Relaxed crystal structures

NdRe2Si2B (P4/mmm), relaxed in r2SCAN:
{"group": "P4/mmm", "cell": {"a": 4.229, "c": 5.31}, "sites": [["Nd", "1a", 0, 0, 0], ["Re", "2e", 0, 0.5, 0.5], ["Si", "2h", 0.5, 0.5, 0.2352], ["B", "1b", 0, 0, 0.5]]}

NdRh2Si2 (I4/mmm), relaxed in r2SCAN:
{"group": "I4/mmm", "cell": {"a": 4.089, "c": 10.145}, "sites": [["Nd", "2a", 0, 0, 0], ["Rh", "4d", 0, 0.5, 0.25], ["Si", "4e", 0, 0, 0.3741]]}

NdNi2Si2 (I4/mmm), relaxed in r2SCAN:
{"group": "I4/mmm", "cell": {"a": 4.039, "c": 9.571}, "sites": [["Nd", "2a", 0, 0, 0], ["Ni", "4d", 0, 0.5, 0.25], ["Si", "4e", 0, 0, 0.3679]]}

NdRuSi (P4/nmm), relaxed in r2SCAN:
{"group": "P4/nmm", "origin": 2, "cell": {"a": 4.219, "c": 6.951}, "sites": [["Nd", "2c", 0.25, 0.25, 0.6814], ["Ru", "2a", 0.75, 0.25, 0], ["Si", "2c", 0.25, 0.25, 0.1709]]}

Nd2Ru3Si3 (P4/nmm), relaxed in r2SCAN:
{"group": "P4/nmm", "origin": 2, "cell": {"a": 4.211, "c": 16.68}, "sites": [["Nd", "2c", 0.25, 0.25, 0.4237], ["Nd", "2c", 0.25, 0.25, 0.8544], ["Ru", "2a", 0.75, 0.25, 0], ["Ru", "4f", 0.75, 0.25, 0.2929], ["Si", "2c", 0.25, 0.25, 0.0661], ["Si", "2c", 0.25, 0.25, 0.2249], ["Si", "2c", 0.25, 0.25, 0.6373]]}

Nd2Os3Si3 (P4/nmm), no spin, relaxed in r2SCAN:
{"group": "P4/nmm", "origin": 2, "cell": {"a": 4.207, "c": 16.879}, "sites": [["Nd", "2c", 0.25, 0.25, 0.4235], ["Nd", "2c", 0.25, 0.25, 0.8548], ["Os", "2a", 0.75, 0.25, 0], ["Os", "4f", 0.75, 0.25, 0.2918], ["Si", "2c", 0.25, 0.25, 0.0674], ["Si", "2c", 0.25, 0.25, 0.2234], ["Si", "2c", 0.25, 0.25, 0.6372]]}

NdYOs3Si3 (P4/nmm), relaxed in r2SCAN:
{"group": "P4/nmm", "origin": 2, "cell": {"a": 4.185, "c": 16.62}, "sites": [["Nd", "2c", 0.25, 0.25, 0.4236], ["Y", "2c", 0.25, 0.25, 0.8563], ["Os", "2a", 0.75, 0.25, 0], ["Os", "4f", 0.75, 0.25, 0.2883], ["Si", "2c", 0.25, 0.25, 0.0688], ["Si", "2c", 0.25, 0.25, 0.2187], ["Si", "2c", 0.25, 0.25, 0.6387]]}

NdYOs3Si3 (P4/nmm), no spin, relaxed in r2SCAN:
{"group": "P4/nmm", "origin": 2, "cell": {"a": 4.201, "c": 16.441}, "sites": [["Y", "2c", 0.25, 0.25, 0.427], ["Nd", "2c", 0.25, 0.25, 0.8507], ["Os", "2a", 0.75, 0.25, 0], ["Os", "4f", 0.75, 0.25, 0.2999], ["Si", "2c", 0.25, 0.25, 0.0694], ["Si", "2c", 0.25, 0.25, 0.2293], ["Si", "2c", 0.25, 0.25, 0.6257]]}

NdThOs3Si3 (P4/nmm), no spin, relaxed in r2SCAN:
{"group": "P4/nmm", "origin": 2, "cell": {"a": 4.227, "c": 16.671}, "sites": [["Nd", "2c", 0.25, 0.25, 0.4255], ["Th", "2c", 0.25, 0.25, 0.8537], ["Os", "2a", 0.75, 0.25, 0], ["Os", "4f", 0.75, 0.25, 0.2915], ["Si", "2c", 0.25, 0.25, 0.0689], ["Si", "2c", 0.25, 0.25, 0.2226], ["Si", "2c", 0.25, 0.25, 0.6364]]}

NdThOs3Si3 (P4/nmm), relaxed in r2SCAN:
{"group": "P4/nmm", "origin": 2, "cell": {"a": 4.228, "c": 16.671}, "sites": [["Nd", "2c", 0.25, 0.25, 0.4255], ["Th", "2c", 0.25, 0.25, 0.8537], ["Os", "2a", 0.75, 0.25, 0], ["Os", "4f", 0.75, 0.25, 0.2915], ["Si", "2c", 0.25, 0.25, 0.0689], ["Si", "2c", 0.25, 0.25, 0.2226], ["Si", "2c", 0.25, 0.25, 0.6364]]}

NdThRu3Si3 (P4/nmm), relaxed in r2SCAN:
{"group": "P4/nmm", "origin": 2, "cell": {"a": 4.218, "c": 16.57}, "sites": [["Nd", "2c", 0.25, 0.25, 0.4255], ["Th", "2c", 0.25, 0.25, 0.8533], ["Ru", "2a", 0.75, 0.25, 0], ["Ru", "4f", 0.75, 0.25, 0.2922], ["Si", "2c", 0.25, 0.25, 0.0684], ["Si", "2c", 0.25, 0.25, 0.2235], ["Si", "2c", 0.25, 0.25, 0.6364]]}

NdPaRu3Si3 (P4/nmm), no spin, relaxed in r2SCAN:
{"group": "P4/nmm", "origin": 2, "cell": {"a": 4.177, "c": 16.376}, "sites": [["Nd", "2c", 0.25, 0.25, 0.4252], ["Pa", "2c", 0.25, 0.25, 0.8544], ["Ru", "2a", 0.75, 0.25, 0], ["Ru", "4f", 0.75, 0.25, 0.2871], ["Si", "2c", 0.25, 0.25, 0.0701], ["Si", "2c", 0.25, 0.25, 0.2184], ["Si", "2c", 0.25, 0.25, 0.6378]]}

NdThOs3Si3 (P4/nmm), relaxed in PBEsol:
{"group": "P4/nmm", "origin": 2, "cell": {"a": 4.185, "c": 16.606}, "sites": [["Nd", "2c", 0.25, 0.25, 0.428], ["Th", "2c", 0.25, 0.25, 0.8531], ["Os", "2a", 0.75, 0.25, 0], ["Os", "4f", 0.75, 0.25, 0.2925], ["Si", "2c", 0.25, 0.25, 0.0706], ["Si", "2c", 0.25, 0.25, 0.222], ["Si", "2c", 0.25, 0.25, 0.6333]]}

NdThOs3Si3 (Pmmn), relaxed in r2SCAN:
{"group": "Pmmn", "origin": 2, "cell": {"a": 4.156, "b": 4.277, "c": 16.872}, "sites": [["Th", "2a", 0.25, 0.25, 0.8564], ["Nd", "2b", 0.25, 0.75, 0.3547], ["Os", "2b", 0.25, 0.75, 1.0017], ["Os", "2a", 0.25, 0.25, 0.2146], ["Os", "2b", 0.25, 0.75, 0.5733], ["Si", "2a", 0.25, 0.25, 0.0702], ["Si", "2b", 0.25, 0.75, 0.7139], ["Si", "2a", 0.25, 0.25, 0.5019]]}
